Relaxed surfaces of IrCu3 (Pm-3m)

Miller indices refer to the conventional cell with roughly a = 3.7 Å. A slab's termination, or an adsorbate's site, needn't be the most stable one. Unless it was free, the lattice is the bulk crystal's, which may come from another functional.

A (111) slab (21 Cu and 7 Ir atoms), relaxed in r2SCAN:
28
Lattice="5.172 0 0 2.586 4.4791 0 0 0 26.9888" pbc="T T F"
Cu 2.586 0.025 7.153
Cu 1.315 2.227 7.153
Cu 3.857 2.227 7.153
Ir 0 0 7.262
Cu 1.3 0.75 9.289
Cu 3.872 0.75 9.289
Cu 2.586 2.978 9.289
Ir 5.172 2.986 9.253
Ir 2.586 1.493 11.382
Cu 5.172 1.5 11.381
Cu 3.885 3.729 11.381
Cu 6.459 3.729 11.381
Ir 0 0 13.494
Cu 2.586 0 13.494
Cu 1.293 2.24 13.494
Cu 3.879 2.24 13.494
Cu 1.299 0.75 15.608
Cu 3.873 0.75 15.608
Cu 2.586 2.979 15.608
Ir 5.172 2.986 15.606
Ir 2.586 1.493 17.736
Cu 5.172 1.501 17.7
Cu 3.886 3.729 17.7
Cu 6.458 3.729 17.7
Ir 0 0 19.727
Cu 3.901 2.252 19.835
Cu 6.443 2.252 19.835
Cu 5.172 4.454 19.835

A (100) slab (12 Cu and 4 Ir atoms), relaxed in r2SCAN with the first 8 atoms held:
16
Lattice="3.6572 0 0 0 3.6572 0 0 0 27.12" pbc="T T F"
Cu 1.829 0 10.817
Cu 0 1.829 10.817
Ir 0 0 12.646
Cu 1.829 1.829 12.646
Cu 1.829 0 14.474
Cu 0 1.829 14.474
Ir 0 0 16.303
Cu 1.829 1.829 16.303
Cu 1.829 0 7.226
Cu 0 1.829 7.226
Ir 0 0 8.984
Cu 1.829 1.829 8.988
Cu 1.829 0 18.138
Cu 0 1.829 18.138
Ir 0 0 19.907
Cu 1.829 1.829 20

A (211) slab (42 Cu and 14 Ir atoms), relaxed in r2SCAN:
56
Lattice="5.172 0 0 0 12.6688 0 0 0 24.7712" pbc="T T F"
Cu 1.289 0.135 7.358
Cu 3.883 0.135 7.358
Cu 2.586 2.19 7.99
Ir 0 8.435 8.025
Cu 2.586 8.504 7.985
Ir 0 2.186 8.051
Cu 1.329 4.274 8.592
Cu 3.843 4.274 8.592
Cu 1.295 10.542 8.637
Cu 3.877 10.542 8.637
Cu 0 6.329 9.313
Ir 2.586 6.366 9.334
Cu 0 12.648 9.469
Ir 2.586 12.612 9.488
Cu 1.301 2.096 10.189
Cu 3.871 2.096 10.189
Cu 1.291 8.466 10.171
Cu 3.881 8.466 10.171
Ir 0 4.234 10.807
Cu 2.586 4.228 10.826
Cu 2.586 10.553 10.937
Ir 0 10.577 10.961
Cu 1.298 6.339 11.582
Cu 3.874 6.339 11.582
Cu 1.289 12.662 11.724
Cu 3.883 12.662 11.724
Cu 0 2.111 12.386
Ir 2.586 2.111 12.386
Cu 0 8.446 12.386
Ir 2.586 8.446 12.386
Cu 1.289 4.23 13.047
Cu 3.883 4.23 13.047
Cu 1.298 10.552 13.189
Cu 3.874 10.552 13.189
Ir 0 6.315 13.811
Cu 2.586 6.339 13.834
Cu 2.586 12.664 13.945
Ir 0 12.657 13.964
Cu 1.301 2.127 14.582
Cu 3.871 2.127 14.582
Cu 1.291 8.426 14.6
Cu 3.881 8.426 14.6
Cu 0 4.244 15.302
Ir 2.586 4.279 15.283
Ir 2.586 10.526 15.437
Cu 0 10.563 15.458
Cu 1.295 6.35 16.134
Cu 3.877 6.35 16.134
Cu 1.329 12.618 16.179
Cu 3.843 12.618 16.179
Ir 0 2.037 16.721
Ir 0 8.457 16.746
Cu 2.586 2.033 16.781
Cu 2.586 8.388 16.786
Cu 1.289 4.088 17.413
Cu 3.883 4.088 17.413

A (311) slab (30 Cu and 10 Ir atoms), relaxed in r2SCAN:
40
Lattice="5.172 0 0 2.586 8.5768 0 0 0 24.2441" pbc="T T F"
Cu 2.586 0.047 7.261
Cu 3.888 4.331 7.291
Cu 6.456 4.331 7.291
Ir 2.586 8.515 7.325
Cu 1.297 1.938 8.211
Cu 3.875 1.938 8.211
Ir 5.172 6.299 8.206
Cu 2.586 6.221 8.252
Ir 2.586 3.848 9.381
Cu 5.172 3.886 9.353
Cu 3.886 8.184 9.428
Cu 6.458 8.184 9.428
Cu 3.895 5.848 10.429
Cu 6.449 5.848 10.429
Cu 2.586 1.547 10.476
Ir 5.172 1.572 10.479
Cu 1.289 3.509 11.574
Cu 3.883 3.509 11.574
Cu 2.586 7.796 11.593
Ir 5.172 7.794 11.62
Ir 2.586 5.462 12.624
Cu 1.289 1.169 12.67
Cu 3.883 1.169 12.67
Cu 5.172 5.459 12.652
Cu 2.586 3.131 13.768
Ir 5.172 3.106 13.765
Cu 3.863 7.407 13.815
Cu 6.481 7.407 13.815
Cu 3.872 5.071 14.816
Cu 6.472 5.071 14.816
Ir 2.586 0.831 14.863
Cu 5.172 0.792 14.891
Cu 1.297 2.74 16.033
Cu 3.875 2.74 16.033
Ir 2.586 6.956 16.038
Cu 5.172 7.034 15.992
Ir 5.172 4.74 16.919
Cu 1.284 0.347 16.953
Cu 3.888 0.347 16.953
Cu 2.586 4.631 16.983

A (310) slab (54 Cu and 18 Ir atoms), relaxed in r2SCAN:
72
Lattice="7.3143 0 0 0 11.5649 0 0 0 24.7284" pbc="T T F"
Cu 3.657 5.741 7.244
Ir 0 11.027 7.436
Cu 1.842 4.039 7.824
Cu 5.473 4.039 7.824
Cu 2.145 9.81 7.774
Cu 5.17 9.81 7.774
Ir 0 8.526 8.237
Ir 3.657 7.956 8.348
Cu 0 2.2 8.352
Cu 3.657 2.331 8.419
Cu 1.568 6.489 8.586
Cu 5.746 6.489 8.586
Cu 1.84 0.526 8.911
Cu 5.475 0.526 8.911
Ir 0 4.613 9.395
Ir 3.657 4.71 9.437
Cu 3.657 10.392 9.557
Cu 0 10.431 9.767
Cu 1.839 2.874 10.029
Cu 5.475 2.874 10.029
Cu 1.831 8.664 10.064
Cu 5.483 8.664 10.064
Cu 0 6.99 10.501
Cu 3.657 6.977 10.589
Ir 3.657 1.12 10.661
Ir 0 1.162 10.703
Cu 1.806 5.262 11.097
Cu 5.509 5.262 11.097
Cu 1.854 10.96 11.316
Cu 5.46 10.96 11.316
Cu 0 3.51 11.73
Cu 3.657 3.494 11.728
Ir 0 9.213 11.915
Ir 3.657 9.198 11.88
Cu 1.829 1.735 12.364
Cu 5.486 1.735 12.364
Cu 1.829 7.517 12.364
Cu 5.486 7.517 12.364
Ir 0 5.837 12.848
Ir 3.657 5.822 12.814
Cu 0 11.541 13
Cu 3.657 11.524 12.999
Cu 1.803 4.074 13.413
Cu 5.512 4.074 13.413
Cu 1.851 9.772 13.631
Cu 5.463 9.772 13.631
Ir 3.657 2.307 14.025
Ir 0 2.349 14.067
Cu 0 8.058 14.14
Cu 3.657 8.044 14.227
Cu 1.818 0.595 14.7
Cu 5.497 0.595 14.7
Cu 1.826 6.371 14.665
Cu 5.488 6.371 14.665
Cu 3.657 4.603 14.961
Cu 0 4.642 15.171
Ir 0 10.324 15.291
Ir 3.657 10.421 15.333
Cu 1.817 2.943 15.817
Cu 5.497 2.943 15.817
Cu 2.089 8.546 16.142
Cu 5.226 8.546 16.142
Cu 0 1.138 16.31
Cu 3.657 1.269 16.377
Ir 0 7.079 16.38
Ir 3.657 6.508 16.492
Cu 1.816 10.996 16.904
Cu 5.499 10.996 16.904
Cu 1.512 5.224 16.954
Cu 5.802 5.224 16.954
Ir 3.657 4.007 17.292
Cu 0 9.294 17.484

A (221) slab (27 Cu and 9 Ir atoms), relaxed in r2SCAN with the first 16 atoms held:
36
Lattice="5.172 0 0 2.586 7.758 0 0 0 24.6819" pbc="T T F"
Ir 2.586 6.034 10.208
Cu 5.172 6.034 10.208
Cu 1.293 3.879 10.817
Cu 3.879 3.879 10.817
Cu 2.586 1.724 11.427
Ir 5.172 1.724 11.427
Cu 3.879 7.327 12.036
Cu 6.465 7.327 12.036
Cu 2.586 5.172 12.646
Ir 5.172 5.172 12.646
Cu 1.293 3.017 13.255
Cu 3.879 3.017 13.255
Ir 2.586 0.862 13.865
Cu 5.172 0.862 13.865
Cu 3.879 6.465 14.474
Cu 6.465 6.465 14.474
Cu 1.282 1.263 7.292
Cu 3.89 1.263 7.292
Cu 2.586 6.909 7.762
Ir 5.172 6.921 7.861
Cu 3.892 4.755 8.348
Cu 6.452 4.755 8.348
Cu 5.172 2.664 8.922
Ir 2.586 2.643 8.979
Cu 1.285 0.456 9.625
Cu 3.887 0.456 9.625
Cu 5.172 4.308 15.034
Ir 2.586 4.3 15.072
Cu 1.307 2.117 15.745
Cu 3.865 2.117 15.745
Ir 2.586 7.731 16.237
Cu 5.172 7.735 16.329
Cu 3.899 5.652 16.893
Cu 6.445 5.652 16.893
Ir 5.172 3.527 17.362
Cu 2.586 3.534 17.46

A (211) slab (21 Cu and 7 Ir atoms), relaxed in r2SCAN with the first 12 atoms held:
28
Lattice="5.172 0 0 0 6.3344 0 0 0 24.0247" pbc="T T F"
Cu 1.293 2.111 10.146
Cu 3.879 2.111 10.146
Ir 0 4.223 10.893
Cu 2.586 4.223 10.893
Cu 1.293 0 11.639
Cu 3.879 0 11.639
Cu 0 2.111 12.386
Ir 2.586 2.111 12.386
Cu 1.293 4.223 13.132
Cu 3.879 4.223 13.132
Ir 0 0 13.879
Cu 2.586 0 13.879
Cu 1.297 0.116 7.276
Cu 3.875 0.116 7.276
Cu 2.586 2.174 7.939
Ir 0 2.143 7.996
Cu 1.309 4.237 8.573
Cu 3.863 4.237 8.573
Cu 0 6.307 9.404
Ir 2.586 6.303 9.424
Cu 1.296 2.141 14.583
Cu 3.876 2.141 14.583
Cu 0 4.269 15.441
Ir 2.586 4.261 15.389
Cu 1.317 0.036 16.111
Cu 3.855 0.036 16.111
Ir 0 2.123 16.711
Cu 2.586 2.101 16.75
